Relaxed structures from a DFT study of interstitial H near the interface of amorphous Al2O3 on amorphous In3GaZn2O8

They can include metastable forms and reference structures, such as a clean host or a free molecule. Learned potentials proposed many of the starting structures, and made any amorphous part.

A periodic cell (Al52Ga10HIn30O158Zn20, charge -1), relaxed in r2SCAN:
271
Lattice="11 0 0 0 11 0 0 0 26.1985" pbc="T T T"
O 0.751 10.269 0.033
In 8.454 3.482 0.264
O 7.405 9.415 0.313
In 2.616 3.541 0.519
Zn 3.448 0.247 0.561
O 5.522 7.042 0.589
Zn 6.827 0.227 0.821
O 9.391 5.202 0.956
Ga 5.714 5.155 1.074
In 3.446 7.395 1.1
O 1.27 7.751 1.132
O 5.959 3.172 1.175
In 9.206 9.038 1.242
O 3.816 5.117 1.425
In 0.283 5.909 1.475
Zn 0.022 2.444 1.566
O 9.145 2.29 1.784
O 3.237 9.627 1.782
O 3.307 1.935 1.931
Zn 1.299 9.762 1.914
O 1.058 3.932 2.309
O 5.84 0.06 2.504
O 9.322 7.459 2.529
O 0.82 0.812 2.555
Zn 8.494 5.639 2.628
O 8.822 10.553 2.599
O 6.57 5.593 2.748
In 5.309 2.082 2.784
O 3.936 7.194 3.161
Zn 4.031 5.105 3.389
Ga 10.319 0.117 3.509
Ga 2.326 1.504 3.463
Zn 8.817 2.738 3.581
O 0.564 6.494 3.628
O 0.206 9.44 3.618
In 4.287 9.438 3.554
O 7.128 1.939 3.974
O 9.429 4.507 4.039
O 4.673 3.484 4.231
Ga 10.171 7.699 4.165
O 6.147 8.874 4.218
In 7.236 10.672 4.188
O 3.47 0.307 4.325
In 0.62 4.383 4.344
Zn 2.32 7.095 4.296
In 6.411 6.832 4.545
O 10.024 1.501 4.636
O 2.616 5.26 4.847
O 1.761 2.538 4.895
O 8.519 7.104 5.112
O 2.959 8.67 5.234
Zn 1.2 9.472 5.328
In 6.3 2.847 5.65
O 8.815 10.142 5.61
O 6.827 4.952 5.697
O 10.856 8.089 5.914
O 6.305 0.454 6.007
Zn 4.271 0.467 6.06
In 8.934 5.013 6.077
In 3.16 3.835 6.156
O 0.078 4.812 6.338
O 5.189 6.929 6.292
In 9.155 1.027 6.49
Zn 1.185 1.548 6.522
O 4.51 2.336 6.644
O 8.14 2.934 6.765
O 1.238 10.617 6.838
In 8.863 8.398 6.881
Zn 0.39 6.547 7.073
In 3.893 8.235 7.134
Zn 5.857 5.466 7.33
O 10.644 1.847 7.589
O 4.277 10.282 7.64
O 2.112 2.837 7.722
O 9.383 6.431 7.7
O 1.79 7.737 7.885
In 6.408 10.75 8.018
O 4.174 4.708 8.095
O 7.167 8.743 8.056
Ga 0.942 9.453 8.195
O 8.334 0.54 8.39
In 3.979 2.561 8.716
O 10.183 9.164 8.792
O 5.934 1.713 8.918
In 7.773 2.764 8.859
O 6.838 4.815 8.933
In 0.389 3.022 9.083
Zn 8.642 5.593 9.274
O 4.36 8.031 9.274
O 9.457 3.84 9.692
Zn 2.3 7.489 9.818
O 1.792 9.667 9.837
In 3.923 10.119 9.868
O 3.232 1.098 10.023
In 6.561 8.191 9.981
In 9.293 0.068 10.142
In 4.849 5.195 10.063
O 6.037 10.238 10.225
Ga 10.172 8.047 10.333
O 10.834 1.383 10.44
O 1.851 3.72 10.385
O 8.516 7.202 10.428
O 0.546 6.904 10.624
Zn 1.466 0.441 10.675
O 4.643 3.246 10.735
Zn 5.965 1.616 10.915
O 7.96 1.652 10.872
O 3.217 6.293 11.07
O 6.023 6.49 11.183
O 9.867 9.518 11.507
Ga 3.011 2.719 11.566
In 9.272 2.923 11.823
In 1.449 5.293 11.834
O 3.715 9.543 12.007
Zn 7.898 6.359 12.14
O 2.097 1.271 12.342
In 4.481 7.49 12.296
O 10.858 4.012 12.412
O 7.956 4.499 12.554
O 6.246 8.6 12.643
O 5.286 1.25 12.681
Zn 5.511 10.368 12.761
O 2.89 4.046 12.856
O 10.012 1.412 13.31
Ga 9.92 8.971 13.284
O 8.698 7.571 13.483
Ga 0.83 1.447 13.619
In 2.445 9.499 13.642
O 0.623 8.387 13.714
O 0.931 5.663 14.023
O 3.393 7.553 14.001
Al 10.96 4.231 14.136
Ga 5.885 2.073 14.184
O 5.682 3.919 14.215
Al 7.54 4.222 14.249
Zn 3.847 4.504 14.351
O 7.691 2.423 14.471
In 7.13 8.531 14.552
O 1.282 10.955 14.596
O 6.355 10.481 14.652
O 0.91 2.889 14.754
O 9.403 9.933 14.8
Al 0.752 7.101 14.932
O 9.425 4.529 14.951
In 9.138 1.093 15.215
O 7.27 5.723 15.312
O 3.049 9.412 15.711
O 10.204 7.267 15.838
Al 3.636 7.665 15.842
O 5.238 1.596 15.909
O 4.043 5.787 15.884
Al 8.966 5.977 15.907
O 5.614 7.707 15.91
O 1.914 6.913 16.216
Al 6.146 0.092 16.272
O 2.992 3.548 16.282
Al 9.758 8.974 16.289
Al 1.803 10.539 16.288
Al 5.77 5.876 16.362
Al 1.204 2.663 16.519
O 8.071 8.49 16.597
O 10.366 2.085 16.712
Al 2.364 5.214 16.672
O 7.829 0.416 16.793
O 2.039 1.165 16.882
Al 4.532 2.893 16.937
O 0.617 4.342 17.048
O 0.25 9.754 16.958
O 5.736 4.204 17.2
Al 9.764 3.592 17.447
O 5.479 9.879 17.361
O 8.871 5.166 17.479
Al 6.525 8.313 17.458
O 3.844 7.799 17.827
O 8.031 2.897 17.86
O 6.616 6.445 17.934
Al 7.263 4.481 18.099
O 2.564 10.285 18.21
Al 4.075 9.452 18.331
Al 7.92 1.234 18.361
O 4.2 2.053 18.428
O 2.524 5.347 18.424
Al 2.521 1.165 18.72
Al 0.797 9.68 18.705
O 1.404 2.612 18.794
Al 2.669 7.02 18.885
Al 1.083 4.419 19.074
O 1.282 8.04 19.124
O 6.467 0.615 19.16
O 10.176 3.535 19.244
O 6.827 8.607 19.206
O 10.134 9.161 19.344
O 9.317 0.923 19.418
O 0.005 5.795 19.466
O 0.791 0.259 19.602
Al 10.887 1.886 19.582
Al 7.199 6.88 19.658
Al 5.072 1.578 19.934
O 7.5 4.79 19.851
Al 10.647 7.491 19.926
Al 9.413 5.101 20.027
O 8.901 6.871 20.04
O 4.502 9.428 20.112
Al 6.374 10.022 20.299
O 3.349 0.948 20.387
Al 9.463 10.409 20.353
O 3.394 6.867 20.476
O 1.819 4.359 20.843
O 5.896 6.45 20.791
O 5.923 2.867 20.911
O 7.947 10.255 21.145
Al 6.096 4.699 21.248
Al 4.78 7.821 21.23
O 0.44 1.964 21.311
O 5.55 0.398 21.375
Al 2.939 5.546 21.537
Al 3.781 10.573 21.498
Al 0.956 0.252 21.581
O 0.162 7.473 21.628
O 2.084 9.877 21.566
O 9.739 4.765 21.748
O 10.417 10.452 21.819
O 6.134 8.798 21.869
Al 1.404 3.17 22.082
O 4.375 4.651 22.056
Al 6.404 1.718 22.281
Al 1.727 8.199 22.389
Al 0.168 5.828 22.584
O 3.643 8.277 22.59
O 8.133 2.117 22.71
O 1.956 6.344 22.746
Al 7.449 9.527 22.696
O 7.142 4.808 22.752
O 2.855 2.598 22.939
Al 8.674 3.868 22.853
O 3.954 0.083 23.276
O 0.66 4.116 23.299
O 8.896 8.805 23.434
O 1.117 0.582 23.483
Al 4.218 3.596 23.487
Al 10.36 9.87 23.466
O 5.627 2.519 23.647
O 6.912 10.965 23.683
O 0.765 8.838 23.837
Al 2.715 1.138 23.936
O 10.328 6.129 24.097
O 5.028 6.266 24.052
Al 8.28 1.086 24.216
Al 6.606 5.649 24.247
Al 4.12 7.721 24.19
O 9.788 0.219 24.517
O 9.214 3.818 24.498
Al 9.284 7.409 24.537
Al 5.12 10.644 24.558
O 5.44 8.897 24.679
Al 10.935 4.188 24.892
O 7.6 6.997 24.895
Al 0.475 0.826 25.26
O 4.13 3.548 25.251
O 2.785 7.856 25.319
H 3.586 10.203 25.447
O 2.272 1.473 25.603
O 7.526 1.769 25.642
Al 5.755 2.66 25.572
O 6.651 4.512 25.596
Al 1.048 8.531 25.618
O 10.939 2.463 25.783
Al 6.511 8.09 25.822
O 10.171 8.175 25.84
O 5.244 0.876 25.86
O 1.142 4.893 25.993

A periodic cell (Al52Ga10HIn30O158Zn20, charge +1), relaxed in r2SCAN:
271
Lattice="11 0 0 0 11 0 0 0 26.1985" pbc="T T T"
H 2.631 1.167 0.158
O 0.308 10.079 0.165
In 8.205 3.553 0.281
O 7.587 9.577 0.259
In 2.553 3.779 0.701
O 5.552 7.25 0.679
Ga 5.741 5.34 1.033
Zn 7.618 0.491 1.103
O 5.952 3.223 1.083
O 9.283 5.045 1.115
In 3.454 7.449 1.123
In 9.401 9.042 1.077
Zn 4.399 10.97 1.093
O 1.298 7.774 1.172
O 3.863 5.246 1.42
In 0.065 6.06 1.405
O 9.005 2.097 1.612
Zn 10.929 2.353 1.611
O 3.319 9.604 1.816
O 3.306 1.95 1.854
Zn 1.358 9.787 1.907
O 5.976 0.237 2.248
O 1.018 3.821 2.278
O 9.409 7.443 2.401
O 0.827 0.735 2.549
O 8.837 10.505 2.559
In 5.353 2.204 2.752
O 6.508 5.625 2.762
Zn 8.441 5.654 2.75
O 3.847 7.198 3.216
Ga 2.341 1.497 3.421
Zn 4.122 5.186 3.445
Zn 8.83 2.671 3.486
Ga 10.313 0.021 3.56
O 0.51 6.422 3.587
O 0.227 9.381 3.617
In 4.14 9.292 3.757
O 7.13 1.929 3.949
O 9.403 4.417 4.028
Ga 10.162 7.675 4.117
O 6.109 8.907 4.132
O 4.708 3.519 4.195
In 7.207 10.675 4.183
O 3.53 0.295 4.26
In 0.613 4.333 4.304
Zn 2.21 7.03 4.339
O 10.007 1.482 4.574
In 6.42 6.867 4.583
O 2.609 5.209 4.81
O 1.772 2.497 4.871
O 8.518 7.102 5.005
O 2.832 8.612 5.308
Zn 1.095 9.461 5.4
O 8.844 10.14 5.536
In 6.28 2.858 5.639
O 6.836 4.972 5.687
O 10.816 8.032 5.89
O 6.3 0.448 5.983
Zn 4.267 0.483 6.052
In 8.946 4.92 6.086
In 3.09 3.87 6.228
O 0.101 4.812 6.287
O 5.129 6.921 6.252
In 9.158 1.018 6.477
Zn 1.168 1.555 6.524
O 4.479 2.354 6.603
O 8.094 2.909 6.745
In 8.869 8.372 6.862
O 1.101 10.629 6.877
Zn 0.362 6.52 7.093
In 3.849 8.195 7.184
Zn 5.838 5.465 7.315
O 10.592 2.038 7.462
O 4.261 10.257 7.598
O 2.101 2.793 7.749
O 9.342 6.375 7.654
O 1.749 7.715 7.897
O 7.141 8.699 7.973
In 6.406 10.723 8.002
O 4.139 4.708 8.063
Ga 0.904 9.434 8.237
O 8.345 0.514 8.371
In 3.977 2.52 8.707
O 10.145 9.099 8.775
O 5.925 1.683 8.9
In 7.753 2.745 8.854
O 6.797 4.798 8.91
In 0.35 2.992 9.107
Zn 8.608 5.566 9.264
O 4.36 7.999 9.263
O 9.412 3.818 9.709
O 1.792 9.616 9.85
Zn 2.234 7.486 9.853
In 6.548 8.142 9.926
In 3.934 10.084 9.875
O 3.24 1.044 9.993
In 4.789 5.193 10.052
In 9.227 0.051 10.185
O 6.062 10.188 10.169
O 10.839 1.292 10.335
Ga 10.123 8.022 10.344
O 1.807 3.724 10.389
O 8.473 7.171 10.408
O 0.489 6.873 10.63
Zn 1.481 0.413 10.664
O 4.603 3.232 10.707
Zn 5.925 1.606 10.913
O 7.924 1.649 10.869
O 3.175 6.293 11.065
O 5.988 6.472 11.162
O 9.819 9.492 11.508
Ga 2.975 2.745 11.569
In 9.184 2.939 11.872
In 1.397 5.289 11.854
O 3.708 9.524 12.001
Zn 7.843 6.373 12.153
O 2.071 1.288 12.311
In 4.465 7.464 12.303
O 10.805 3.992 12.428
O 7.918 4.52 12.601
O 5.272 1.225 12.676
O 6.225 8.571 12.661
O 2.876 4.073 12.848
Zn 5.483 10.341 12.799
O 9.978 1.379 13.275
Ga 9.89 8.957 13.294
O 8.672 7.556 13.494
Ga 0.796 1.44 13.586
In 2.425 9.471 13.635
O 0.594 8.378 13.716
O 0.878 5.659 14.02
O 3.367 7.537 14.001
Ga 5.857 2.051 14.187
O 5.645 3.896 14.243
Al 10.916 4.224 14.155
Al 7.489 4.213 14.287
O 7.671 2.408 14.447
Zn 3.811 4.486 14.373
In 7.104 8.511 14.572
O 1.278 10.954 14.562
O 0.887 2.877 14.727
O 6.317 10.459 14.663
O 9.369 9.92 14.809
Al 0.72 7.094 14.939
O 9.405 4.493 15.042
In 9.113 1.075 15.202
O 7.241 5.711 15.348
O 3.035 9.404 15.711
O 10.177 7.26 15.85
Al 3.606 7.652 15.846
O 5.211 1.582 15.915
O 4.013 5.782 15.896
Al 8.932 5.984 15.949
O 5.584 7.699 15.933
O 1.887 6.906 16.218
Al 6.111 0.076 16.278
O 2.97 3.54 16.27
Al 9.731 8.964 16.3
Al 1.785 10.54 16.252
Al 5.731 5.872 16.386
Al 1.185 2.656 16.484
O 8.046 8.469 16.618
O 10.347 2.074 16.687
Al 2.34 5.21 16.683
O 7.794 0.408 16.786
O 2.014 1.159 16.871
Al 4.506 2.887 16.935
O 0.249 9.738 16.924
O 0.609 4.331 17.029
O 5.696 4.201 17.219
Al 9.735 3.602 17.379
O 5.462 9.871 17.391
O 8.849 5.188 17.534
Al 6.498 8.298 17.482
O 7.998 2.91 17.822
O 3.822 7.777 17.86
O 6.575 6.437 17.963
Al 7.223 4.484 18.113
O 2.553 10.284 18.217
Al 7.881 1.254 18.333
Al 4.049 9.433 18.336
O 4.162 2.052 18.432
O 2.51 5.327 18.441
Al 2.502 1.164 18.692
Al 0.792 9.647 18.656
O 1.391 2.603 18.811
Al 2.663 6.991 18.932
Al 1.062 4.403 19.067
O 1.283 8.031 19.149
O 6.43 0.651 19.168
O 10.156 3.525 19.179
O 6.782 8.592 19.241
O 10.11 9.13 19.27
O 9.285 0.923 19.371
O 10.996 5.787 19.446
O 0.742 0.238 19.547
Al 10.844 1.891 19.537
Al 7.171 6.86 19.682
Al 5.023 1.604 19.944
O 7.451 4.792 19.871
Al 10.621 7.475 19.901
Al 9.389 5.075 19.953
O 8.88 6.851 20.042
O 4.491 9.423 20.139
Al 6.339 10.057 20.272
Al 9.44 10.392 20.259
O 3.297 0.938 20.399
O 3.371 6.841 20.542
O 5.84 2.922 20.93
O 1.789 4.352 20.897
O 5.882 6.465 20.867
O 7.931 10.243 21.067
O 0.411 1.927 21.29
Al 6.085 4.719 21.31
Al 4.766 7.828 21.289
Al 0.93 0.218 21.415
O 5.525 0.446 21.391
Al 3.752 10.546 21.469
O 9.791 4.654 21.634
Al 2.888 5.546 21.628
O 0.114 7.472 21.614
O 2.045 9.863 21.557
O 10.386 10.455 21.734
O 6.097 8.847 21.989
Al 1.329 3.141 22.09
O 4.31 4.641 22.204
Al 6.416 1.803 22.252
Al 1.665 8.175 22.385
Al 0.06 5.792 22.516
O 3.576 8.281 22.604
Al 7.518 9.579 22.64
O 8.089 2.31 22.692
O 7.13 4.904 22.831
O 1.835 6.331 22.806
O 2.722 2.455 23.019
Al 8.763 4.112 22.979
O 0.609 4.082 23.348
O 3.924 10.928 23.284
O 8.948 8.914 23.443
Al 10.415 9.996 23.41
O 0.995 0.422 23.526
Al 4.086 3.485 23.527
O 7.005 0.073 23.587
O 5.527 2.454 23.674
O 9.768 5.939 23.75
Al 2.638 0.912 23.89
O 0.7 8.809 23.859
O 4.934 6.431 24.137
Al 8.342 1.347 24.19
Al 6.518 5.839 24.236
Al 4.092 7.911 24.232
Al 5.364 10.791 24.324
Al 9.198 7.414 24.407
O 9.738 0.311 24.533
O 9.302 3.454 24.602
O 7.497 7.211 24.849
O 5.32 9.117 24.858
Al 0.028 3.87 24.974
Al 0.394 0.62 25.315
O 3.937 3.411 25.309
O 2.768 8.057 25.37
O 2.294 0.65 25.609
O 7.377 1.787 25.615
Al 5.582 2.521 25.588
O 6.615 4.75 25.614
Al 0.98 8.41 25.616
O 4.991 0.801 25.707
O 10.235 7.731 25.804
O 0.376 2.32 25.863
Al 6.529 8.309 25.883
O 0.987 4.955 26.004

A periodic cell (Al52Ga10HIn30O158Zn20, charge -1), relaxed in r2SCAN:
271
Lattice="11 0 0 0 11 0 0 0 26.1985" pbc="T T T"
O 0.321 10.049 0.148
O 7.585 9.562 0.243
In 8.193 3.56 0.304
O 5.504 7.238 0.62
In 2.566 3.684 0.706
O 9.245 5.125 1.002
Ga 5.71 5.325 1.011
Zn 4.215 0.219 1.142
Zn 7.577 0.474 1.092
O 5.967 3.228 1.085
In 3.421 7.463 1.098
O 1.273 7.684 1.095
In 9.393 9.019 1.093
O 3.837 5.225 1.393
In 0.114 5.931 1.439
O 9.039 2.108 1.577
Zn 10.976 2.233 1.606
O 3.283 9.64 1.763
O 3.337 1.978 1.944
Zn 1.328 9.795 1.938
O 5.937 0.28 2.233
O 0.965 3.817 2.243
O 9.421 7.424 2.4
O 8.835 10.52 2.535
O 0.822 0.697 2.605
O 6.506 5.632 2.715
Zn 8.439 5.669 2.699
In 5.388 2.255 2.799
O 3.82 7.211 3.169
Zn 4.126 5.213 3.429
Ga 2.337 1.448 3.47
Zn 8.868 2.682 3.461
O 0.53 6.396 3.582
O 0.229 9.341 3.608
In 4.151 9.292 3.707
Ga 10.238 10.949 3.7
O 7.166 1.953 3.96
O 9.408 4.452 3.983
Ga 10.193 7.65 4.112
O 6.129 8.898 4.073
In 7.189 10.686 4.149
O 4.744 3.578 4.239
O 3.547 0.268 4.283
In 0.62 4.298 4.314
Zn 2.221 7.026 4.359
O 10.057 1.544 4.565
In 6.447 6.871 4.578
O 2.607 5.199 4.789
O 1.805 2.497 4.892
O 8.546 7.126 5.02
O 2.88 8.597 5.303
Zn 1.146 9.446 5.389
O 8.967 10.196 5.404
In 6.323 2.872 5.667
O 6.866 4.986 5.685
O 10.863 8.022 5.893
O 6.36 0.433 5.991
Zn 4.312 0.457 6.061
In 8.966 4.962 6.064
In 3.156 3.868 6.2
O 0.098 4.792 6.293
O 5.175 6.942 6.264
In 9.169 1.063 6.454
Zn 1.227 1.534 6.546
O 4.519 2.329 6.607
O 8.146 2.946 6.763
In 8.919 8.395 6.85
O 1.198 10.603 6.876
Zn 0.395 6.503 7.104
In 3.875 8.198 7.198
Zn 5.882 5.49 7.325
O 10.649 1.925 7.523
O 4.298 10.264 7.636
O 2.133 2.824 7.745
O 9.383 6.401 7.663
O 1.774 7.703 7.929
O 7.201 8.731 7.98
In 6.432 10.737 8.03
O 4.189 4.701 8.062
Ga 0.943 9.43 8.245
O 8.368 0.538 8.358
In 4.006 2.531 8.705
O 10.179 9.129 8.807
O 5.95 1.694 8.918
In 7.787 2.762 8.867
O 6.839 4.813 8.926
In 0.382 3.009 9.091
Zn 8.65 5.585 9.259
O 4.39 7.996 9.296
O 9.46 3.84 9.727
Zn 2.274 7.471 9.871
In 6.585 8.141 9.926
O 1.815 9.638 9.871
In 3.948 10.106 9.884
O 3.236 1.086 10.026
In 4.836 5.205 10.049
In 9.258 0.044 10.167
O 6.077 10.191 10.219
O 10.822 1.356 10.421
O 1.812 3.712 10.42
O 8.519 7.169 10.441
Ga 10.168 8.027 10.365
Zn 1.459 0.422 10.672
O 4.635 3.246 10.723
O 0.537 6.884 10.69
Zn 5.966 1.659 10.929
O 7.955 1.666 10.883
O 3.211 6.273 11.098
O 6.035 6.462 11.204
Ga 3 2.703 11.55
O 9.874 9.492 11.545
In 9.275 2.931 11.846
In 1.432 5.27 11.881
O 3.738 9.522 12.014
Zn 7.88 6.348 12.165
O 2.092 1.252 12.337
In 4.498 7.468 12.304
O 10.817 4.04 12.514
O 5.293 1.225 12.684
O 7.998 4.504 12.68
O 6.26 8.574 12.684
Zn 5.538 10.345 12.725
O 2.877 4.012 12.863
O 10.01 1.399 13.323
Ga 9.924 8.924 13.308
O 8.705 7.522 13.543
Ga 0.832 1.429 13.614
In 2.45 9.469 13.633
O 0.625 8.355 13.762
O 3.394 7.542 14.01
O 0.962 5.621 14.132
Ga 5.879 1.999 14.213
Al 10.967 4.207 14.242
O 5.643 3.854 14.262
Al 7.454 4.171 14.31
Zn 3.812 4.452 14.37
O 7.68 2.393 14.523
In 7.142 8.544 14.57
O 1.286 10.927 14.581
O 6.353 10.492 14.665
O 0.93 2.843 14.778
O 9.386 9.9 14.825
Al 0.758 7.086 14.989
In 9.156 1.065 15.225
O 9.511 4.432 15.259
O 7.278 5.648 15.39
O 3.074 9.405 15.729
Al 3.638 7.652 15.84
O 4.031 5.773 15.882
O 10.214 7.25 15.897
O 5.617 7.683 15.922
O 5.232 1.568 15.951
Al 8.948 5.998 16.007
Al 6.147 0.072 16.292
O 2.998 3.533 16.291
O 1.928 6.932 16.269
Al 9.756 8.956 16.317
Al 1.81 10.526 16.259
Al 5.742 5.857 16.387
Al 1.229 2.641 16.541
O 8.073 8.432 16.628
O 10.391 2.05 16.737
Al 2.368 5.211 16.675
O 7.834 0.384 16.802
O 2.066 1.137 16.877
O 0.271 9.736 16.938
Al 4.523 2.876 16.953
O 0.653 4.346 17.029
O 5.697 4.198 17.24
Al 9.757 3.646 17.271
O 5.487 9.858 17.384
Al 6.511 8.281 17.475
O 8.867 5.231 17.615
O 8.016 2.927 17.767
O 3.859 7.768 17.863
O 6.575 6.431 17.964
Al 7.233 4.483 18.114
O 2.568 10.273 18.237
Al 7.899 1.28 18.318
Al 4.066 9.427 18.318
O 2.536 5.326 18.437
O 4.171 2.051 18.452
Al 2.517 1.151 18.707
Al 0.81 9.658 18.672
O 1.415 2.607 18.765
Al 2.669 6.994 18.913
Al 1.066 4.412 19.035
O 6.442 0.666 19.139
O 10.182 3.543 19.119
O 1.294 8.04 19.158
O 6.79 8.589 19.231
O 10.117 9.142 19.266
O 9.287 0.944 19.366
O 0.02 5.809 19.428
O 0.749 0.254 19.542
Al 10.85 1.905 19.483
Al 7.174 6.859 19.679
O 7.449 4.785 19.869
Al 9.402 5.08 19.882
Al 10.621 7.485 19.892
Al 5.037 1.605 19.954
O 8.885 6.856 20.018
O 4.494 9.425 20.117
Al 6.34 10.062 20.243
Al 9.441 10.411 20.244
O 3.299 0.944 20.413
O 3.371 6.847 20.531
O 5.856 2.91 20.935
O 1.796 4.362 20.875
O 5.883 6.462 20.852
O 7.928 10.246 21.042
O 0.402 1.962 21.239
Al 6.096 4.709 21.296
Al 4.766 7.828 21.268
O 5.537 0.435 21.359
Al 0.917 0.255 21.456
O 2.027 9.873 21.529
Al 3.748 10.531 21.459
O 9.8 4.672 21.579
Al 2.888 5.555 21.616
O 0.087 7.49 21.614
O 10.371 10.466 21.727
O 6.089 8.848 21.957
Al 1.327 3.152 22.061
O 4.319 4.655 22.181
Al 6.455 1.77 22.262
Al 1.652 8.201 22.362
Al 0.042 5.793 22.488
O 8.118 2.351 22.65
O 3.569 8.316 22.572
Al 7.478 9.613 22.62
O 7.128 4.921 22.816
O 1.82 6.349 22.783
O 2.739 2.504 22.994
Al 8.789 4.169 22.961
O 0.586 4.085 23.316
O 3.951 10.95 23.264
O 1.034 0.527 23.42
O 8.88 8.872 23.404
Al 10.323 9.933 23.374
O 7.005 0.13 23.532
Al 4.112 3.502 23.51
O 5.543 2.465 23.647
O 9.695 5.897 23.702
Al 2.672 0.957 23.847
O 0.682 8.856 23.83
O 4.89 6.459 24.092
Al 8.462 1.493 24.191
Al 6.463 5.832 24.215
Al 4.091 7.966 24.207
Al 5.395 10.839 24.33
Al 9.133 7.375 24.392
O 9.767 0.297 24.478
O 9.337 3.35 24.571
O 7.449 7.181 24.849
O 5.35 9.143 24.804
Al 0.077 3.772 24.956
Al 0.439 0.538 25.25
O 3.943 3.401 25.283
O 2.76 8.212 25.332
O 2.353 0.425 25.542
O 7.401 1.804 25.587
Al 5.61 2.551 25.57
O 6.553 4.693 25.551
Al 0.927 8.388 25.6
H 2.627 10.492 25.595
O 5.013 0.834 25.705
O 10.189 7.76 25.73
O 0.498 2.224 25.81
Al 6.508 8.316 25.877
O 1.002 4.875 25.97
